Relaxed structures from a DFT study of these cases:
- an O vacancy with added S near the interface of amorphous Al2O3 on amorphous InGaZnO4
- an O vacancy near the interface of amorphous Al2O3 on amorphous InGaZnO4

They can include metastable forms and reference structures, such as a clean host or a free molecule. Learned potentials proposed many of the starting structures, and made any amorphous part.

A periodic cell (Al52Ga20In20O157SZn20, charge +3, net moment 1 μB), relaxed in HSE06:
270
Lattice="11 0 0 0 11 0 0 0 25.6374" pbc="T T T"
O 0.24 9.891 0.245
Ga 8.29 3.738 0.307
O 7.551 9.449 0.254
In 2.578 3.932 0.486
Zn 6.905 0.234 0.563
Zn 3.516 0.57 0.636
O 5.65 7.199 0.654
Ga 5.703 5.316 1.044
In 9.389 9.033 1.04
O 8.961 5.304 1.104
In 10.924 6.11 1.146
In 3.526 7.434 1.081
O 1.366 7.685 1.137
O 5.886 3.225 1.159
O 3.85 5.336 1.342
O 9.079 2.647 1.61
Zn 10.991 2.891 1.609
O 3.317 9.849 1.573
O 0.419 0.96 1.714
O 3.038 2.193 1.663
Zn 1.449 9.604 1.802
O 0.91 4.476 2.238
O 5.897 0.298 2.319
Ga 5.88 2.118 2.543
O 9.685 7.519 2.545
O 8.863 10.479 2.549
O 6.383 5.584 2.844
Zn 8.452 5.793 2.962
Ga 10.417 0.277 3.05
O 4.22 7.676 3.106
In 4.345 9.818 3.331
Ga 2.889 2.062 3.456
Zn 8.91 2.869 3.508
O 0.482 9.739 3.526
O 4.649 2.722 3.817
O 1.126 6.768 3.82
O 7.202 2.086 3.873
Zn 4.93 4.722 3.881
Ga 1.382 4.907 3.988
Ga 10.779 7.987 3.959
In 7.369 10.865 4.029
O 3.11 0.381 4.269
O 9.358 4.555 4.257
In 6.017 7.271 4.286
O 6.061 9.312 4.295
O 10.147 1.425 4.446
Zn 2.914 7.176 4.45
O 1.704 2.994 4.466
O 3.215 5.2 4.616
O 7.888 6.86 5.048
Zn 1.62 10.212 5.077
O 3.034 8.93 5.307
Ga 5.86 2.525 5.361
O 6.218 4.305 5.474
O 6.125 0.728 5.703
Zn 0.046 3.053 5.691
O 8.415 10.169 5.745
O 10.587 8.177 5.765
O 0.847 4.918 5.888
Zn 4.113 0.469 5.96
In 8.313 4.921 5.99
O 5.044 6.908 6.152
In 9.764 0.598 6.402
In 2.74 3.952 6.372
O 4.198 2.345 6.483
In 8.617 8.171 6.574
Zn 0.26 6.55 6.694
O 0.668 10.724 6.689
O 9.43 2.722 6.764
In 3.899 8.292 7.101
O 1.301 2.635 7.331
Zn 5.636 5.428 7.313
O 9.401 6.289 7.376
O 4.538 10.332 7.436
In 6.712 10.774 7.494
O 1.756 7.621 7.666
O 7.369 4.453 7.822
O 4.027 4.47 7.928
O 7.136 8.794 7.94
Ga 0.84 9.251 7.858
O 8.614 0.472 8.165
Zn 1.64 0.981 8.367
Ga 4.596 2.719 8.355
O 6.205 1.758 8.452
In 8.158 2.6 8.503
O 10.252 9.054 8.755
O 2.082 10.168 8.921
In 0.214 3.291 8.994
Zn 8.43 5.622 9.007
O 5.959 6.233 9.214
O 4.072 8.407 9.235
Ga 3.951 10.399 9.244
O 3.469 1.468 9.334
O 0.079 1.292 9.558
Zn 2.358 7.281 9.566
O 9.398 3.915 9.655
In 6.245 8.221 9.732
O 1.869 3.877 9.998
In 9.599 10.973 9.995
O 5.702 10.402 10.058
O 4.915 3.395 10.228
Ga 10.125 7.88 10.22
O 8.434 7.087 10.295
Ga 4.992 5.214 10.378
Zn 6.191 1.414 10.47
O 8.157 1.52 10.549
O 0.631 6.85 10.468
Ga 3.18 2.792 10.806
O 3.377 6.203 10.857
O 9.852 9.392 11.343
In 1.403 5.139 11.646
S 2.777 10.51 11.562
O 2.211 0.951 11.766
In 9.184 2.832 11.774
O 5.728 5.842 11.998
Zn 7.734 6.271 12
O 5.683 8.479 12.071
O 5.277 1.284 12.206
Ga 4.406 7.083 12.182
Zn 5.482 10.399 12.202
O 10.98 3.643 12.253
O 2.99 3.769 12.357
O 8.163 4.492 12.437
O 10.072 1.058 12.799
Ga 9.746 8.971 13.126
Ga 0.837 1.216 13.155
O 8.247 7.814 13.197
O 3.237 7.604 13.415
O 0.462 8.218 13.468
Ga 2.101 9.13 13.518
Ga 5.964 2.005 13.726
O 0.826 5.524 13.657
O 7.797 2.18 13.81
Zn 3.953 4.175 13.893
Ga 6.663 8.432 13.853
O 5.842 3.802 14.058
Al 0.071 3.979 14.062
Al 7.74 4.062 14.083
O 6.343 10.222 14.075
O 1.393 10.757 14.096
O 1.085 2.547 14.312
O 9.479 9.929 14.635
Al 0.589 6.901 14.666
In 9.248 1.025 14.845
O 9.45 3.86 14.839
O 7.433 5.595 15.018
O 5.679 7.613 15.232
O 3.062 9.258 15.167
O 4.071 5.731 15.268
O 5.301 1.432 15.399
Al 3.621 7.546 15.365
O 10.147 7.184 15.606
O 3.133 3.454 15.735
O 1.951 6.816 15.73
Al 6.177 10.921 15.706
Al 5.788 5.684 15.783
Al 1.937 10.449 15.832
Al 1.356 2.523 16.101
O 0.69 4.274 16.069
Al 2.401 5.091 16.111
Al 8.569 6.481 16.098
Al 9.819 8.942 16.081
O 7.804 0.3 16.269
O 2.271 1.056 16.35
O 10.514 1.895 16.39
O 8.153 8.253 16.355
O 0.428 9.65 16.448
Al 4.603 2.743 16.459
Al 9.769 3.565 16.672
O 5.71 4.121 16.771
O 5.495 9.734 16.794
Al 6.49 8.216 16.97
O 8.034 2.8 17.23
O 8.891 5.124 17.2
O 6.65 6.391 17.338
O 3.928 7.663 17.302
Al 7.246 4.322 17.63
O 2.686 10.166 17.687
Al 7.867 1.155 17.815
O 2.499 5.222 17.863
Al 4.158 9.313 17.868
O 4.262 1.973 17.974
O 1.506 2.608 18.064
Al 2.605 1.086 18.196
Al 0.936 9.574 18.164
Al 2.717 6.88 18.376
O 10.284 3.506 18.491
O 1.353 7.939 18.602
O 10.166 9.091 18.623
O 6.442 0.534 18.655
Al 10.865 1.809 18.721
Al 1.129 4.322 18.666
O 6.704 8.486 18.733
O 9.311 0.825 18.767
O 0.857 0.231 18.852
O 0.084 5.744 18.89
Al 9.426 5.043 19.225
Al 7.177 6.774 19.166
O 7.431 4.743 19.333
O 8.913 6.824 19.326
Al 10.661 7.428 19.309
Al 5.093 1.511 19.508
O 4.516 9.347 19.639
Al 9.447 10.313 19.683
Al 6.345 9.964 19.818
O 3.314 0.881 19.905
O 3.451 6.737 19.969
O 1.862 4.257 20.356
O 5.929 6.385 20.367
O 0.437 1.933 20.476
O 5.971 2.801 20.469
O 7.958 10.187 20.519
Al 0.946 0.207 20.749
Al 6.127 4.62 20.804
Al 4.829 7.762 20.763
O 2.023 9.755 20.847
O 5.543 0.352 20.898
O 9.755 4.702 20.948
O 0.073 7.466 21.028
Al 3.72 10.453 20.963
Al 2.936 5.481 21.085
O 10.409 10.395 21.106
Al 1.292 3.019 21.496
O 6.177 8.789 21.459
O 4.358 4.572 21.655
Al 6.589 1.661 21.826
Al 0.039 5.777 21.829
Al 1.633 8.171 21.782
O 3.59 8.269 22.014
Al 7.569 9.62 22.146
O 1.809 6.292 22.169
O 8.251 2.348 22.253
O 7.168 4.856 22.306
Al 8.851 4.204 22.397
O 0.973 0.472 22.548
O 2.672 2.461 22.517
O 0.434 3.998 22.648
O 3.833 10.935 22.759
Al 4.13 3.362 22.924
Al 10.582 10.237 22.886
O 6.972 0.105 23.015
O 9.036 9.074 22.998
O 5.594 2.392 23.132
O 9.757 5.927 23.097
Al 2.443 0.856 23.307
O 0.743 8.857 23.284
O 5.016 6.468 23.608
Al 4.12 7.928 23.643
Al 6.561 5.771 23.701
Al 5.323 10.842 23.715
Al 9.256 7.456 23.758
Al 8.701 1.729 23.862
O 9.977 0.525 24.195
O 9.306 3.536 24.212
O 7.56 7.168 24.203
Al 0.089 3.926 24.334
O 5.338 9.144 24.251
O 4.056 3.472 24.694
O 2.808 8.031 24.788
O 2.115 0.518 24.959
Al 5.715 2.653 25.005
Al 1.021 8.378 25.007
O 6.684 4.621 25.092
O 5.178 0.818 25.216
O 7.496 1.954 25.167
O 0.995 5.113 25.247
O 10.252 7.638 25.227
Al 6.521 8.218 25.193
O 0.574 2.565 25.338
Al 0.415 0.731 25.486

A periodic cell (Al52Ga20In20O157SZn20, charge +4), relaxed in HSE06:
270
Lattice="11 0 0 0 11 0 0 0 25.6374" pbc="T T T"
Ga 8.307 3.73 0.323
O 7.614 9.448 0.291
O 0.262 9.905 0.272
Zn 6.998 0.26 0.456
Zn 3.564 0.602 0.542
In 2.623 3.942 0.523
O 5.673 7.26 0.721
Ga 5.756 5.365 1.042
O 9.011 5.285 1.111
In 10.966 6.107 1.117
In 3.527 7.443 1.137
In 9.441 9.025 1.114
O 6.003 3.254 1.179
O 1.384 7.712 1.169
O 3.908 5.347 1.407
O 3.391 9.871 1.466
O 3.149 2.17 1.638
O 9.085 2.619 1.632
Zn 0.002 2.859 1.621
O 0.475 0.943 1.765
Zn 1.532 9.667 1.787
O 6.053 0.317 2.208
O 0.959 4.436 2.199
Ga 6.047 2.102 2.528
O 9.795 7.473 2.595
O 8.998 10.406 2.702
O 6.435 5.636 2.862
Zn 8.514 5.755 2.958
In 4.678 9.904 3.027
Ga 10.539 0.258 3.158
O 4.224 7.821 3.186
Ga 3.066 1.948 3.421
Zn 8.983 2.813 3.535
O 0.648 9.725 3.571
O 4.788 2.657 3.805
Zn 4.997 4.689 3.816
O 1.341 6.708 3.798
O 7.283 2.012 3.934
Ga 1.495 4.832 3.911
Ga 0.01 7.926 3.919
O 3.408 0.238 4.257
O 9.28 4.517 4.286
In 6.101 7.348 4.26
O 6.211 9.397 4.278
In 7.642 10.868 4.269
O 1.816 2.797 4.378
O 10.146 1.363 4.568
O 3.282 5.044 4.592
Zn 3.069 7.14 4.634
Zn 1.861 10.295 5.016
O 7.877 6.877 5.193
Ga 5.944 2.453 5.374
O 6.237 4.255 5.5
Zn 0.074 2.823 5.587
O 0.827 4.666 5.692
O 10.733 7.975 5.742
O 2.533 8.698 5.841
O 6.373 0.729 5.909
O 4.84 6.868 5.88
Zn 4.397 0.284 5.986
In 8.261 4.915 6.013
O 8.638 10.139 5.99
In 2.777 3.774 6.24
O 4.278 2.236 6.451
Zn 0.274 6.139 6.708
In 8.806 8.099 6.704
O 0.879 10.595 6.747
In 9.936 0.484 6.927
O 9.548 2.627 7.007
Zn 5.546 5.387 7.072
Ga 0.909 8.693 7.122
O 1.394 2.531 7.218
In 3.909 8.039 7.326
O 9.466 6.063 7.353
O 4.746 10.086 7.436
O 1.688 7.048 7.688
In 6.826 10.586 7.677
O 7.257 4.501 7.946
O 4.022 4.359 7.97
O 7.24 8.582 7.983
Zn 1.693 0.76 8.144
O 10.361 8.722 8.332
Ga 4.483 2.536 8.353
O 8.537 0.391 8.499
In 8.05 2.565 8.566
O 5.049 6.718 8.626
O 6.104 1.69 8.652
In 0.197 3.152 8.798
O 2.907 8.993 8.949
O 3.377 1.117 9.007
Zn 8.628 5.469 9.014
O 10.997 1.085 9.068
Ga 4.078 10.385 9.242
Zn 1.917 7.445 9.614
O 9.468 3.831 9.67
Ga 4.444 5.288 9.765
In 6.412 7.901 9.756
Ga 9.994 7.969 9.984
O 1.701 3.782 10.052
O 5.671 9.921 10.08
O 4.598 3.355 10.235
O 8.344 7.002 10.175
In 9.66 0.241 10.399
O 0.327 6.834 10.522
O 8.009 1.752 10.655
Zn 6.073 1.885 10.653
O 3.129 6.302 10.727
O 1.213 10.161 10.815
Ga 2.969 2.884 11.055
O 5.713 6.127 11.094
O 9.541 9.336 11.196
S 2.542 10.584 11.36
In 1.225 5.236 11.636
O 2.336 1.161 11.791
In 9.144 3.022 11.774
Zn 7.732 6.351 11.985
Ga 4.357 7.06 12.008
Zn 5.632 10.306 12.12
O 5.309 1.172 12.241
O 10.168 1.049 12.323
O 10.917 3.723 12.328
O 5.674 8.393 12.31
O 2.885 4.034 12.452
O 8.031 4.59 12.47
Ga 9.752 8.962 13.01
Ga 0.836 1.239 13.055
O 8.249 7.813 13.218
O 3.242 7.564 13.335
O 0.491 8.312 13.384
Ga 2.188 9.217 13.391
O 0.725 5.606 13.655
Ga 6.007 1.926 13.752
O 7.859 2.185 13.822
O 5.829 3.746 13.943
Ga 6.669 8.458 13.948
Zn 3.955 4.21 13.954
O 1.362 10.799 14.036
Al 0.035 4.054 14.13
Al 7.681 4.101 14.12
O 6.417 10.273 14.135
O 0.911 2.507 14.31
O 9.48 10.006 14.508
Al 0.604 7.017 14.607
In 9.22 1.047 14.937
O 9.388 3.945 14.872
O 7.35 5.636 15.04
O 3.046 9.287 15.09
O 4.067 5.761 15.283
Al 3.606 7.58 15.325
O 5.654 7.659 15.314
O 5.339 1.464 15.443
O 10.137 7.259 15.529
O 3.108 3.473 15.718
O 1.941 6.856 15.693
Al 1.906 10.476 15.764
Al 6.191 10.941 15.765
Al 5.746 5.789 15.888
O 0.677 4.298 16.014
Al 8.587 6.51 16.033
Al 9.783 9.002 15.973
Al 1.318 2.539 16.084
Al 2.372 5.132 16.094
O 7.827 0.299 16.342
O 2.235 1.077 16.322
O 8.129 8.285 16.298
O 10.464 1.938 16.412
O 0.376 9.705 16.406
Al 4.587 2.779 16.468
Al 9.718 3.611 16.696
O 5.692 4.166 16.768
O 5.483 9.769 16.839
Al 6.491 8.26 17.01
O 8.005 2.851 17.242
O 8.871 5.191 17.193
O 3.894 7.696 17.294
O 6.616 6.433 17.407
Al 7.227 4.389 17.648
O 2.657 10.19 17.647
O 2.473 5.256 17.844
Al 7.858 1.212 17.865
Al 4.122 9.338 17.874
O 4.232 2.008 17.973
O 1.481 2.643 18.042
Al 0.899 9.611 18.126
Al 2.578 1.105 18.175
Al 2.695 6.913 18.373
O 10.268 3.553 18.492
O 1.337 7.982 18.578
O 10.162 9.135 18.646
O 6.424 0.587 18.666
Al 10.858 1.854 18.74
Al 1.128 4.355 18.683
O 0.85 0.265 18.84
O 9.305 0.883 18.803
O 6.739 8.54 18.757
O 0.086 5.783 18.901
Al 7.188 6.824 19.204
Al 9.428 5.09 19.251
Al 10.666 7.475 19.323
O 7.442 4.783 19.353
O 8.921 6.865 19.362
Al 5.07 1.557 19.512
O 4.512 9.378 19.641
Al 9.446 10.355 19.698
Al 6.341 10.011 19.83
O 3.295 0.909 19.895
O 3.442 6.772 19.963
O 1.882 4.281 20.356
O 5.93 6.427 20.39
O 0.455 1.968 20.473
O 5.966 2.843 20.467
O 7.955 10.245 20.53
Al 0.958 0.232 20.74
Al 6.134 4.659 20.82
Al 4.823 7.8 20.77
O 5.528 0.398 20.904
O 2.038 9.779 20.862
O 9.778 4.734 20.962
O 0.095 7.499 21.039
Al 3.722 10.497 20.958
Al 2.943 5.516 21.091
O 10.418 10.428 21.112
Al 1.314 3.043 21.503
O 6.174 8.836 21.467
O 4.369 4.622 21.675
Al 6.6 1.705 21.824
Al 0.053 5.811 21.842
Al 1.651 8.196 21.798
O 3.6 8.263 22.043
Al 7.584 9.649 22.148
O 8.271 2.385 22.245
O 1.816 6.311 22.183
O 7.189 4.895 22.312
Al 8.874 4.242 22.408
O 0.981 0.513 22.537
O 2.698 2.495 22.531
O 0.451 4.014 22.657
O 3.839 10.952 22.758
Al 4.147 3.41 22.944
Al 10.6 10.263 22.887
O 6.984 0.137 23.009
O 9.049 9.099 23.003
O 5.626 2.461 23.129
O 9.771 5.96 23.109
Al 2.452 0.882 23.296
O 0.761 8.888 23.302
Al 6.59 5.802 23.709
O 5.039 6.486 23.682
Al 4.135 7.939 23.675
Al 5.339 10.849 23.691
Al 8.749 1.767 23.84
Al 9.276 7.489 23.776
O 9.998 0.542 24.201
O 9.339 3.56 24.219
O 7.584 7.194 24.229
Al 0.127 3.923 24.344
O 5.363 9.166 24.271
O 4.091 3.5 24.723
O 2.822 8.027 24.819
O 2.115 0.527 24.942
Al 5.755 2.686 24.998
Al 1.044 8.402 25.022
O 7.54 1.984 25.143
O 6.715 4.658 25.102
O 5.227 0.852 25.172
O 1.051 5.109 25.245
O 10.279 7.652 25.249
Al 6.548 8.244 25.217
O 0.579 2.561 25.364
Al 0.427 0.732 25.499

A periodic cell (Al52Ga20In20O158Zn20), relaxed in r2SCAN:
270
Lattice="11 0 0 0 11 0 0 0 25.6374" pbc="T T T"
O 7.58 9.469 0.234
O 0.284 9.901 0.23
Ga 8.288 3.715 0.334
In 2.557 3.906 0.508
Zn 6.93 0.242 0.64
Zn 3.556 0.54 0.67
O 5.699 7.17 0.66
Ga 5.705 5.282 1.081
O 8.973 5.286 1.099
In 3.562 7.447 1.08
O 1.392 7.698 1.107
In 9.419 9.068 1.058
O 5.897 3.196 1.183
In 10.948 6.115 1.161
O 3.848 5.334 1.311
O 9.048 2.611 1.639
O 3.351 9.818 1.596
O 0.404 0.947 1.738
O 3.071 2.16 1.672
Zn 10.954 2.864 1.655
Zn 1.476 9.604 1.817
O 0.935 4.429 2.175
O 5.889 0.281 2.344
O 9.676 7.501 2.509
Ga 5.885 2.1 2.596
O 8.857 10.503 2.557
O 6.408 5.521 2.861
Zn 8.465 5.764 2.98
Ga 10.425 0.265 3.124
O 4.295 7.631 3.087
In 4.335 9.783 3.425
Ga 2.895 2.043 3.476
O 0.486 9.704 3.503
Zn 8.92 2.811 3.567
O 1.13 6.716 3.637
O 7.203 2.049 3.929
O 4.654 2.699 3.863
Ga 10.787 7.932 3.929
Zn 4.982 4.698 3.986
Ga 1.356 4.86 3.957
O 9.388 4.523 4.234
In 7.404 10.863 4.158
O 3.081 0.367 4.299
Zn 2.908 7.106 4.34
In 6.077 7.241 4.322
O 6.1 9.288 4.33
O 1.655 2.975 4.404
O 10.142 1.413 4.513
O 3.212 5.163 4.582
O 7.968 6.841 5.045
Zn 1.599 10.133 5.109
O 3.035 8.85 5.173
Ga 5.841 2.483 5.466
O 6.258 4.258 5.511
Zn 0.049 3.004 5.708
O 10.638 8.103 5.706
O 6.117 0.695 5.821
O 0.813 4.962 5.805
O 8.568 10.168 5.76
In 8.374 4.904 6.013
Zn 3.969 0.528 6.063
O 5.044 6.769 6.123
In 2.705 4.007 6.405
O 4.156 2.386 6.506
In 9.806 0.591 6.631
Zn 0.315 6.557 6.742
In 8.725 8.202 6.654
O 0.699 10.676 6.689
O 9.383 2.712 6.807
In 3.875 8.175 7.027
O 1.277 2.723 7.255
O 4.384 10.224 7.342
Zn 5.642 5.366 7.395
O 9.463 6.236 7.4
O 1.768 7.669 7.618
In 6.572 10.764 7.695
O 7.389 4.49 7.848
O 7.065 8.725 7.838
Ga 0.814 9.299 7.9
O 3.981 4.465 8.015
O 8.503 0.455 8.334
O 6.078 1.856 8.519
In 8.067 2.611 8.546
Ga 4.369 2.65 8.481
O 10.124 8.887 8.509
In 0.273 3.226 8.94
Zn 8.491 5.591 9.032
O 4.166 8.337 9.135
O 3.469 1.144 9.208
Ga 3.911 10.259 9.204
O 5.881 6.141 9.281
O 1.958 9.805 9.307
O 10.902 1.212 9.439
O 9.435 3.897 9.657
Zn 2.231 7.668 9.657
In 6.298 8.165 9.7
Zn 1.665 0.667 9.846
O 5.739 10.391 9.867
O 1.788 3.954 10.091
Ga 9.984 7.932 10.101
Ga 4.681 5.266 10.336
O 8.307 7.097 10.257
In 9.389 0.206 10.386
O 4.593 3.392 10.364
O 0.491 6.962 10.441
Zn 5.988 1.365 10.492
O 7.936 1.726 10.632
O 3.187 6.388 10.791
Ga 2.958 2.97 11.226
O 9.743 9.382 11.288
O 2.127 1.388 11.593
In 9.147 3.022 11.722
In 1.283 5.355 11.654
O 3.404 9.33 11.811
O 5.426 5.914 12.025
Zn 7.494 6.352 11.983
Ga 4.226 7.492 11.984
O 5.911 8.458 11.992
O 5.189 1.231 12.235
O 10.963 3.697 12.272
Zn 5.043 10.324 12.285
O 10.072 1.024 12.498
O 8.105 4.636 12.458
O 2.871 4.165 12.601
Ga 0.893 1.251 12.913
Ga 9.806 8.933 13.087
O 8.309 7.774 13.252
Ga 2.29 9.121 13.284
Zn 4.384 4.881 13.445
O 0.546 8.274 13.413
O 3.241 7.348 13.511
Ga 5.951 2.013 13.672
O 7.816 2.195 13.744
O 0.628 5.606 13.671
Ga 6.692 8.464 13.793
O 1.494 10.755 13.837
O 5.887 3.813 14.037
Al 0.058 3.995 14.073
Al 7.733 4.086 14.087
O 6.267 10.221 14.057
O 0.824 2.396 14.324
O 9.516 9.982 14.563
Al 0.656 6.997 14.656
In 9.328 1.095 14.754
O 9.421 3.825 14.851
O 7.448 5.602 15.063
O 3.089 9.252 15.085
O 5.726 7.629 15.234
O 4.123 5.707 15.344
Al 3.634 7.527 15.32
O 5.335 1.462 15.374
O 10.206 7.263 15.607
Al 1.908 10.462 15.575
Al 6.194 10.942 15.667
O 3.057 3.39 15.789
O 1.974 6.789 15.765
Al 5.814 5.725 15.852
O 0.67 4.249 16.026
Al 8.645 6.513 16.047
Al 9.824 9.009 16.044
Al 1.387 2.505 16.055
Al 2.451 5.047 16.061
O 7.842 0.322 16.212
O 2.234 0.991 16.289
O 8.181 8.275 16.341
Al 4.595 2.774 16.39
O 0.464 9.691 16.356
O 10.509 1.875 16.491
Al 9.8 3.581 16.669
O 5.728 4.126 16.788
O 5.531 9.77 16.796
Al 6.514 8.242 16.938
O 8.062 2.827 17.236
O 8.927 5.164 17.197
O 3.959 7.68 17.288
O 6.647 6.415 17.382
Al 7.271 4.343 17.625
O 2.735 10.185 17.727
Al 7.899 1.164 17.765
O 2.516 5.206 17.838
Al 4.188 9.325 17.847
O 4.289 1.949 17.911
O 1.534 2.586 18.042
Al 2.633 1.061 18.131
Al 0.992 9.602 18.066
Al 2.724 6.879 18.313
O 10.319 3.528 18.491
O 1.372 7.962 18.547
O 10.185 9.11 18.548
O 6.483 0.551 18.639
Al 10.878 1.797 18.63
Al 1.158 4.308 18.642
O 6.754 8.523 18.717
O 0.857 0.217 18.827
O 9.311 0.83 18.764
O 0.125 5.759 18.886
Al 9.46 5.063 19.207
Al 7.207 6.807 19.154
O 7.469 4.758 19.335
O 8.946 6.85 19.332
Al 10.7 7.455 19.265
Al 5.114 1.535 19.458
O 4.555 9.357 19.635
Al 9.476 10.312 19.652
Al 6.381 9.989 19.788
O 3.334 0.916 19.884
O 3.451 6.746 19.932
O 1.88 4.246 20.343
O 0.443 1.928 20.442
O 5.988 2.817 20.448
O 5.947 6.403 20.351
O 7.991 10.187 20.514
Al 0.97 0.21 20.712
Al 4.838 7.777 20.736
Al 6.156 4.637 20.787
O 2.073 9.772 20.849
O 5.565 0.37 20.872
O 9.775 4.716 20.936
Al 3.757 10.499 20.934
O 0.113 7.488 20.996
Al 2.951 5.482 21.053
O 10.443 10.375 21.083
Al 1.297 3.004 21.477
O 6.195 8.788 21.465
O 4.377 4.582 21.639
Al 6.596 1.67 21.813
Al 0.056 5.792 21.805
Al 1.67 8.179 21.766
O 3.611 8.229 22.011
Al 7.59 9.619 22.136
O 8.269 2.344 22.244
O 1.822 6.279 22.154
O 7.194 4.86 22.3
Al 8.881 4.199 22.387
O 1 0.479 22.531
O 2.693 2.464 22.503
O 0.428 3.972 22.64
O 3.868 10.934 22.754
Al 4.142 3.38 22.924
Al 10.611 10.242 22.869
O 6.983 0.105 23.005
O 9.058 9.076 22.992
O 5.615 2.413 23.125
O 9.784 5.941 23.084
Al 2.471 0.859 23.304
O 0.773 8.86 23.27
O 5.028 6.425 23.617
Al 4.151 7.897 23.636
Al 6.583 5.749 23.715
Al 5.348 10.818 23.733
Al 9.275 7.46 23.763
Al 8.714 1.724 23.862
O 10.003 0.528 24.187
O 9.313 3.535 24.21
O 7.581 7.155 24.207
Al 0.097 3.929 24.336
O 5.366 9.116 24.254
O 4.054 3.452 24.699
O 2.838 8.039 24.769
O 2.151 0.536 24.966
Al 5.721 2.643 25.018
Al 1.048 8.379 25
O 6.687 4.586 25.094
O 5.197 0.804 25.22
O 7.509 1.938 25.169
O 1.001 5.141 25.213
O 10.268 7.653 25.223
Al 6.558 8.212 25.213
O 0.582 2.572 25.359
Al 0.444 0.735 25.508
